Relaxed structures: amorphous Si57Li23Zr20 oxide

A learned potential made each cell by melting and quenching, and DFT then relaxed it at 0 K.

A cell of the glass, with its volume free (Li8O62Si21Zr8), relaxed in r2SCAN+rVV10:
99
Lattice="10.8763 0 0 0 10.8763 0 0 0 10.8763" pbc="T T T"
O 0.111 4.546 0.038
O 6.127 2.876 0.119
O 6.73 5.799 0.091
Si 5.291 10.284 0.14
O 1.837 9.148 0.335
Si 2.999 5.084 0.431
O 10.176 2.232 0.472
O 2.139 6.49 0.491
O 7.636 8.129 0.68
O 4.849 0.766 0.896
Li 9.554 8.54 1.075
O 4.427 5.344 1.195
O 5.264 9.145 1.282
O 10.306 10.353 1.313
Si 5.929 1.894 1.384
O 2.31 4.045 1.533
Si 5.963 5.618 1.519
O 7.376 1.341 1.812
Zr 0.365 3.772 1.904
Si 6.557 8.397 1.899
Zr 9.301 0.915 2.147
Zr 1.254 9.556 2.278
O 6.675 4.467 2.415
O 6.107 6.962 2.43
O 0.006 7.896 2.418
O 10.201 5.278 2.568
O 2.083 0.634 2.717
O 5.157 2.463 2.726
O 7.299 9.356 2.921
O 10.6 2.112 3.107
O 2.753 8.638 3.115
Li 3.173 3.695 3.244
Si 10.452 6.658 3.373
Li 4.093 0.66 3.571
Si 5.846 3.715 3.601
O 8.985 0.054 3.988
O 4.615 4.638 4.093
O 9.08 7.11 4.086
O 1.354 3.723 4.156
Zr 1.313 1.385 4.321
Si 7.723 9.984 4.356
O 0.636 10.202 4.389
O 0.685 6.27 4.516
Si 3.415 8.623 4.586
O 6.767 3.208 4.804
O 4.328 7.342 4.832
O 4.261 9.988 4.793
O 3.228 1.96 4.891
O 6.699 0.187 4.98
Li 7.855 1.728 5.288
Si 0.995 4.87 5.285
O 7.646 8.721 5.424
Si 8.346 7.188 5.532
O 7.373 5.912 5.696
O 2.195 8.54 5.707
Zr 4.102 5.672 5.827
Si 1.067 9.669 5.884
O 10.626 4.383 6.212
O 2.22 5.142 6.326
O 1.827 0.21 6.361
Si 3.76 2.242 6.419
O 4.659 3.567 6.471
Zr 5.518 10.28 6.468
O 10.875 1.812 6.647
Zr 6.718 4.261 6.656
O 8.467 3.045 6.818
O 9.379 7.209 6.756
O 4.599 1.021 7.042
O 10.846 9.407 6.987
Si 10.03 3.169 7.098
O 5.322 5.765 7.314
O 2.425 2.444 7.411
O 4.659 8.752 7.452
Si 1.296 1.232 7.552
O 7.058 10.471 7.776
Li 2.174 4.231 8.328
Zr 9.823 8.3 8.36
O 6.439 3.707 8.596
O 10.496 3.28 8.668
O 1.125 0.647 9
Li 4.917 4.851 9.015
Si 4.414 8.473 8.99
O 8.266 7.25 9.194
O 2.995 7.752 9.241
Si 7.738 10.838 9.166
O 9.165 10.073 9.319
O 7.911 1.569 9.39
O 0.38 7.671 9.604
O 5.669 7.748 9.711
Si 7.219 2.996 9.788
O 3.219 4.586 9.815
O 4.248 9.935 9.816
Li 2.411 10.598 9.991
Li 10.565 0.288 10.224
Si 10.027 3.473 10.232
O 8.479 3.907 10.226
Si 7.111 7.214 10.256
Si 1.809 7.727 10.378
O 6.767 10.422 10.413

A cell of the glass, with its volume free (Li10O63Si22Zr7), relaxed in r2SCAN+rVV10:
102
Lattice="10.9391 0 0 0 10.9391 0 0 0 10.9391" pbc="T T T"
Si 0.474 1.885 0.034
Li 7.588 4.817 0.012
O 6.322 0.939 0.138
O 6.667 6.456 0.179
O 6.661 9.012 0.374
O 0.155 0.363 0.501
O 6.076 3.731 0.586
O 3.618 5.081 0.672
O 9.526 9.311 0.756
O 1.086 5.739 1.11
Zr 5.327 10.427 1.194
O 0 2.717 1.375
Si 4.897 4.44 1.458
Li 6.702 2.067 1.609
O 8.476 1.515 1.919
O 8.562 7.125 1.961
Si 9.465 8.435 2.119
Zr 6.549 7.205 2.209
Si 1.155 6.817 2.345
Si 9.826 2.146 2.426
Li 0.268 4.395 2.378
O 5.5 5.573 2.445
O 2.601 7.466 2.386
O 0.064 7.989 2.377
O 4.463 3.241 2.523
O 5.136 8.654 2.524
O 3.37 10.604 2.699
O 6.266 0.288 2.797
O 9.619 3.551 3.277
O 8.817 9.357 3.291
O 10.271 0.965 3.529
O 0.839 5.801 3.627
Zr 7.986 0.268 3.711
Zr 3.477 8.598 3.746
Si 3.122 0.421 4.146
Si 4.365 3.075 4.129
O 6.935 7.217 4.264
O 1.702 1.184 4.38
O 4.283 1.494 4.46
O 2.981 3.76 4.644
O 7.976 2.108 4.748
Si 9.144 3.195 4.832
Si 0.204 1.142 4.974
O 5.582 3.648 5.038
O 1.524 7.912 5.023
O 4.365 7.404 5.128
Li 8.126 8.616 5.135
Si 0.985 6.408 5.157
O 3.176 10.102 5.169
O 10.54 2.588 5.453
Si 5.923 7.124 5.509
O 8.649 4.488 5.639
O 7.976 10.561 5.627
O 10.566 6.129 5.979
O 2.092 5.663 6.086
O 10.831 10.934 6.057
Si 2.659 4.145 6.192
O 6.064 5.81 6.417
O 6.415 8.381 6.429
Li 0.526 8.99 6.376
Li 7.123 1.913 6.58
Si 5.605 4.274 6.569
Li 2.93 7.43 6.604
Si 9.49 5.23 6.812
O 1.801 3.119 7.048
O 4.037 4.292 7.047
Li 2.759 10.118 7.087
O 9.656 8.682 7.266
Zr 9.046 10.666 7.345
O 6.464 3.413 7.595
O 8.649 6.308 7.656
O 8.777 1.729 7.798
O 1.882 8.494 7.829
O 9.982 4.12 7.871
Si 6.07 9.041 7.86
O 4.589 9.734 7.851
O 7.278 10.018 8.268
O 2.901 0.717 8.388
Si 9.401 7.545 8.402
O 5.543 1.031 8.564
Si 9.356 2.911 8.772
Si 4.298 0.068 8.883
Zr 2.585 2.804 8.932
O 10.848 7.133 9.025
O 5.921 7.865 8.98
Si 1.325 7.948 9.226
O 9.643 10.517 9.384
O 10.641 2.351 9.638
O 4.34 3.225 9.564
Zr 6.181 2.576 9.659
O 8.441 7.877 9.661
O 8.189 3.375 9.798
O 1.751 4.446 9.805
O 2.345 6.994 10.084
Si 6.925 7.767 10.243
O 0.935 9.217 10.242
Li 7.677 10.559 10.178
O 4.102 10.473 10.432
Si 10.493 10.022 10.631
O 2.039 1.866 10.719
Si 2.252 5.542 10.843
Li 2.255 10.806 10.786

A cell of the glass, with its volume free (Li8O62Si21Zr8), relaxed in r2SCAN+rVV10:
99
Lattice="10.8537 0 0 0 10.8537 0 0 0 10.8537" pbc="T T T"
O 6.046 5.866 -0.001
O 10.746 1.63 0.097
O 8.609 0.193 0.157
O 1.699 3.419 0.166
O 9.974 4.162 0.179
O 4.624 8.635 0.195
O 2.052 9.384 0.681
Li 5.188 1.973 0.931
O 3.486 5.098 0.928
O 6.553 10.197 1.21
Si 8.927 7.772 1.332
Si 3.414 8.812 1.311
Si 6.592 5.964 1.467
Si 8.118 10.555 1.599
O 7.421 7.332 1.778
O 7.62 4.748 1.862
O 10.029 6.727 1.869
O 9.036 9.251 1.952
Zr 9.669 4.812 2.093
O 3.195 7.399 2.062
Li 2.323 3.09 2.218
Si 3.772 5.9 2.299
O 3.973 9.9 2.32
O 4.21 2.727 2.41
O 5.385 6.024 2.623
O 0.354 3.593 2.737
O 8.328 0.717 2.821
O 5.362 0.734 3.641
O 3.105 5.195 3.562
Si 5.019 2.305 3.692
Li 7.264 4.59 3.79
Si 4.383 10.311 3.815
O 9.167 4.961 4.119
O 6.335 3.096 4.201
O 0.099 10.413 4.179
Si 0.477 3.386 4.343
Li 5.302 7.368 4.387
O 5.506 9.262 4.395
O 1.778 2.337 4.536
Zr 9.338 0.516 4.575
O 3.038 10.474 4.661
O 10.081 2.495 4.925
O 0.904 4.767 5.065
O 4.288 2.357 5.226
Zr 2.814 5.368 5.548
O 3.656 7.318 5.47
O 7.936 10.144 5.525
Si 9.001 5.274 5.705
Si 6.485 9.424 5.737
Si 2.769 2.312 5.828
Zr 1.285 10.312 5.8
O 7.358 5.015 5.878
O 9.309 6.845 6.015
O 6.606 7.82 6.027
O 4.818 4.987 6.073
Zr 6.143 3.182 6.284
O 10.485 0.566 6.497
O 0.31 8.689 6.514
O 7.834 2.194 6.614
O 2.584 3.64 6.704
O 2.485 1.074 6.834
O 9.667 4.364 6.837
O 5.641 10.232 6.869
Si 3.453 7.812 7.001
Zr 6.159 6.219 7.149
Si 10.039 7.737 7.14
O 2.999 9.339 7.118
Zr 9.773 2.412 7.239
O 2.264 6.651 7.358
Li 8.817 10.504 7.446
O 4.892 2.109 7.888
Zr 4.139 0.092 8.043
O 4.647 7.368 8.021
O 8.944 8.639 8.031
O 6.117 4.268 8.214
Li 2.135 2.819 8.321
O 10.68 6.731 8.271
O 7.515 6.557 8.621
O 9.258 1.068 8.743
Si 1.355 6.814 8.734
O 0.296 3.057 8.784
Si 5.166 3.238 9.083
Si 8.092 7.911 9.26
O 1.75 8.248 9.303
O 2.529 10.804 9.321
O 3.653 3.874 9.369
O 6.817 8.814 9.72
O 5.203 0.006 9.778
O 1.81 5.697 9.789
Li 5.243 7.198 9.881
O 0.016 10.104 9.933
Si 1.584 9.707 10.007
Si 9.89 0.536 10.121
Li 7.116 4.456 10.131
O 5.919 2.87 10.403
Si 0.179 3.124 10.403
Si 2.715 4.569 10.495
O 9.031 7.744 10.558
Si 5.848 9.71 10.677

A cell of the glass, with its volume free (Li8O60Si21Zr7), relaxed in r2SCAN+rVV10:
96
Lattice="10.8626 0 0 0 10.8626 0 0 0 10.8626" pbc="T T T"
O 10.221 4.726 0.006
O 1.824 0.274 0.052
O 7.923 8.602 0.061
O 5.366 0.04 0.293
Si 3.135 6.844 0.705
Li 0.331 8.103 1.082
O 1.661 6.462 1.27
O 2.363 3.555 1.495
Li 8.46 3.612 1.51
Zr 0.648 4.667 1.476
Si 1.765 10.704 1.584
Si 8.225 8.591 1.66
Zr 5.08 9.532 1.739
O 4.233 7.384 1.805
O 10.278 2.948 1.887
O 4.943 4.385 1.867
O 9.393 7.466 1.883
O 3.299 10.439 2.166
O 6.78 8.11 2.258
O 1.157 9.357 2.32
O 7.942 5.298 2.351
O 1.177 1.072 2.493
Si 3.604 3.707 2.544
Zr 5.982 6.146 2.467
O 8.656 9.898 2.499
Si 9.168 6.193 2.897
Si 10.818 1.972 3.033
O 10.585 5.461 3.032
O 5.947 10.513 3.08
O 3.944 2.276 3.215
O 9.664 1.067 3.664
O 3.02 4.661 3.781
Zr 2.482 9.465 3.966
Si 8.979 10.513 3.984
O 4.307 8.759 4.171
O 0.43 2.93 4.271
O 5.755 6.003 4.252
O 8.757 6.813 4.33
Si 3.823 1.647 4.719
O 2.779 0.392 4.824
O 9.95 9.502 4.806
O 7.771 0.078 4.976
Zr 5.842 10.05 5.038
Li 4.558 7.014 5.114
O 5.278 1.171 5.191
Li 6.992 1.888 5.25
Si 2.834 4.363 5.383
Si 0.038 3.678 5.649
O 1.47 8.894 5.62
O 3.288 2.846 5.689
O 9.628 4.715 5.705
Si 9.226 6.303 5.775
O 1.332 4.591 5.944
O 7.13 8.687 6.009
Si 10.77 8.9 6.095
O 3.675 5.445 6.22
O 10.319 7.336 6.341
O 4.399 9.924 6.607
O 7.913 6.224 6.747
Li 2.516 10.183 6.71
O 10.563 2.556 6.754
O 7.019 2.63 6.948
O 5.397 7.009 6.929
Li 8.448 10.196 6.986
Li 7.861 4.253 7.092
Si 6.92 7.504 7.052
O 10.464 9.798 7.397
Si 4.32 5.999 7.601
O 6.551 10.85 7.685
Si 7.171 1.509 8.049
Si 5.006 10.331 8.03
O 8.772 1.151 8.153
Si 9.965 2.289 8.249
O 3.233 6.96 8.32
O 5.064 4.882 8.486
O 2.188 9.457 8.467
O 7.192 8.015 8.554
O 9.239 3.737 8.654
O 4.334 0.734 8.807
O 4.764 9.039 8.998
Si 3.251 8.408 9.07
O 0.2 1.644 9.202
Zr 0.527 10.383 9.332
O 6.584 1.81 9.533
O 8.635 6.238 9.583
Si 8.877 4.683 9.972
Si 7.477 7.32 9.994
Si 5.155 1.273 10.139
Zr 5.375 4.516 10.436
O 2.926 8.18 10.64
O 10.623 9.285 10.568
O 4.423 2.616 10.656
O 7.532 4.093 10.671
O 3.716 5.592 10.739
O 6.28 6.49 10.72
Li 2.477 2.166 10.861

A cell of the glass, with its volume free (Li8O60Si21Zr7), relaxed in r2SCAN+rVV10:
96
Lattice="10.7298 0 0 0 10.7298 0 0 0 10.7298" pbc="T T T"
Si 4.488 8.587 0.265
O 7.265 10.009 0.299
O 3.93 10.093 0.303
O 3.885 5 0.438
O 0.816 10.531 0.714
O 3.341 7.526 0.761
O 5.69 1.532 0.875
Li 9.735 7.816 0.895
O 2.689 1.748 1.156
O 7.592 5.276 1.486
Si 3.409 6.108 1.538
O 5.621 8.487 1.488
Li 6.895 3.259 1.748
Si 7.085 9.161 1.704
Si 1.619 0.699 1.783
O 1.887 5.564 1.972
O 8.189 8.027 2.02
Li 4.559 0.55 2.374
Li 1.833 3.326 2.387
O 2.477 10.31 2.629
O 1.198 7.988 2.708
O 0.644 1.531 2.771
O 4.234 6.215 2.914
O 7.162 10.287 2.881
O 10.17 6.038 3.021
Si 0.992 6.415 3.048
Zr 8.124 6.253 3.147
O 7.708 2.569 3.486
Si 1.909 9.151 3.578
O 6.339 4.826 3.792
O 5.237 0.937 4.304
Zr 7.278 0.756 4.42
O 1.494 3.659 4.364
O 3.189 8.622 4.418
O 1.619 6.183 4.544
O 6.863 7.425 4.536
O 0.737 9.741 4.55
Si 7.366 3.774 4.564
O 2.688 1.264 4.665
Li 10.326 4.523 4.652
O 8.572 4.853 4.685
Zr 5.117 6.171 4.757
Zr 0.723 1.665 4.852
O 9.441 0.401 5.106
O 9.047 8.507 5.077
Si 2.185 4.815 5.27
Si 4.057 1.009 5.431
O 3.792 4.715 5.41
Si 10.11 9.683 5.478
Si 7.511 8.427 5.709
O 6.751 2.932 5.801
O 6.941 9.957 5.816
O 10.298 3.048 5.881
Si 3.603 8.771 5.987
O 4.745 7.68 6.284
O 4.098 10.283 6.267
O 6.061 5.459 6.531
O 1.026 0.762 6.639
O 4.334 2.039 6.628
O 1.676 4.962 6.792
O 2.324 8.377 6.852
O 10.536 9.225 6.991
Zr 5.246 3.711 7.205
O 7.439 7.84 7.215
Si 10.153 3.273 7.46
Li 5.668 10.496 7.471
Si 1.031 8.479 7.762
O 8.81 2.548 7.936
O 10.152 4.804 8.002
Si 0.912 5.454 8.132
O 0.463 7.007 8.083
Si 1.074 1.149 8.187
Zr 5.959 6.836 8.235
O 0.721 2.722 8.282
O 4.41 5.395 8.493
O 6.429 3.241 8.7
O 2.461 0.776 8.879
O 10.617 0.424 9.078
O 5.588 0.493 9.236
Si 7.88 2.833 9.213
Li 9.435 7.357 9.154
O 1.449 9.089 9.195
O 3.743 3.139 9.316
O 1.904 5.172 9.381
O 5.074 8.127 9.538
Li 8.748 10.458 9.55
Si 3.456 4.689 9.619
O 7.174 6.086 9.599
O 7.896 1.404 10.003
Si 0.329 9.901 10.054
Zr 3.837 1.251 10.167
O 9.755 9.009 10.188
O 8.438 3.861 10.304
Si 6.545 0.666 10.542
Si 8.235 5.445 10.688
O 9.572 6.273 10.668

A cell of the glass, with its volume free (Li10O65Si22Zr8), relaxed in r2SCAN+rVV10:
105
Lattice="11.1468 0 0 0 11.1468 0 0 0 11.1468" pbc="T T T"
O 10.914 4.725 0.113
Zr 9.137 0.761 0.198
O 10.895 1.797 0.233
O 6.396 6.92 0.238
O 9.58 10.064 0.46
O 4.821 2.603 0.61
Zr 10.644 8.344 0.623
Si 2.178 10.68 0.565
O 7.245 1.514 0.766
O 4.159 5.167 0.803
O 2.214 3.138 0.87
O 6.204 9.862 0.918
O 3.733 10.538 0.954
Si 3.757 3.656 1.185
O 1.381 7.429 1.231
Si 10.545 5.074 1.627
O 9.876 6.57 1.644
Zr 4.988 6.853 1.713
Si 4.951 10.081 1.928
O 1.338 10.781 1.95
O 9.727 3.737 2.102
O 9.269 1.129 2.471
O 0.746 5.063 2.522
Li 7.071 1.023 2.599
O 4.636 8.668 2.66
Li 1.688 3.511 2.783
O 3.772 3.561 2.814
O 10.706 9.034 2.79
O 5.265 0.145 3.021
Si 10.122 2.416 2.971
Zr 1.53 6.87 3.104
O 0.599 2.084 3.156
O 6.275 6.378 3.182
Si 0.905 9.841 3.211
O 3.395 6.095 3.331
Li 9.704 7.416 3.35
Li 9.489 10.58 3.444
O 2.029 8.803 3.69
O 2.914 0.95 3.892
Si 3.663 4.619 4.045
Si 1.373 1.186 4.331
Si 4.391 0.46 4.44
O 8.16 4.984 4.369
O 0.519 10.943 4.367
O 9.816 2.859 4.504
Si 7.199 6.32 4.51
O 0.007 6.784 4.468
O 8.203 7.655 4.483
Li 3.879 8.73 4.54
O 2.307 4.107 4.784
O 8.287 10.309 4.898
O 4.87 4.683 5.029
O 5.092 1.74 5.173
Si 8.627 3.689 5.2
O 7.527 2.484 5.288
O 4.371 10.342 5.359
Si 8.531 8.885 5.554
O 1.358 1.897 5.767
Li 8.261 0.649 5.946
Si 11.114 7.489 5.916
O 10.127 8.761 5.899
O 6.606 6.35 5.997
Si 6.194 2.274 6.225
Si 1.969 3.35 6.238
O 4.181 7.763 6.207
O 1.442 7.922 6.351
O 9.141 4.105 6.676
O 0.655 4.172 6.714
Li 5.017 9.416 6.824
Zr 4.983 5.534 6.864
O 10.428 6.44 6.965
O 7.738 8.623 6.962
O 5.922 3.559 7.1
Si 2.843 7.502 7.065
O 6.74 1.03 7.211
Si 10.466 4.832 7.227
O 2.96 5.888 7.189
O 3.135 3.275 7.298
Si 7.423 7.769 8.302
Li 4.66 3 8.421
O 2.819 8.212 8.523
Li 2.942 4.695 8.623
O 8.032 6.278 8.643
O 5.818 7.457 8.561
Si 6.713 0.624 8.826
O 10.483 4.822 8.841
O 4.903 4.95 8.937
Li 9.898 6.719 8.967
O 5.799 10.435 8.971
O 8.194 0.623 9.498
O 5.88 1.845 9.566
O 7.763 8.654 9.627
O 1.195 3.15 9.663
O 1.81 5.652 9.795
Si 0.562 4.646 9.894
Zr 6.492 5.57 9.886
O 11.092 7.583 10.073
Zr 2.187 7.626 10.307
Zr 5.858 8.887 10.325
O 2.112 0.861 10.786
O 6.985 3.896 10.81
O 1.455 9.493 10.898
Si 1.268 2.21 10.989
Si 6.274 2.465 11.043
O 4.079 7.93 11.1
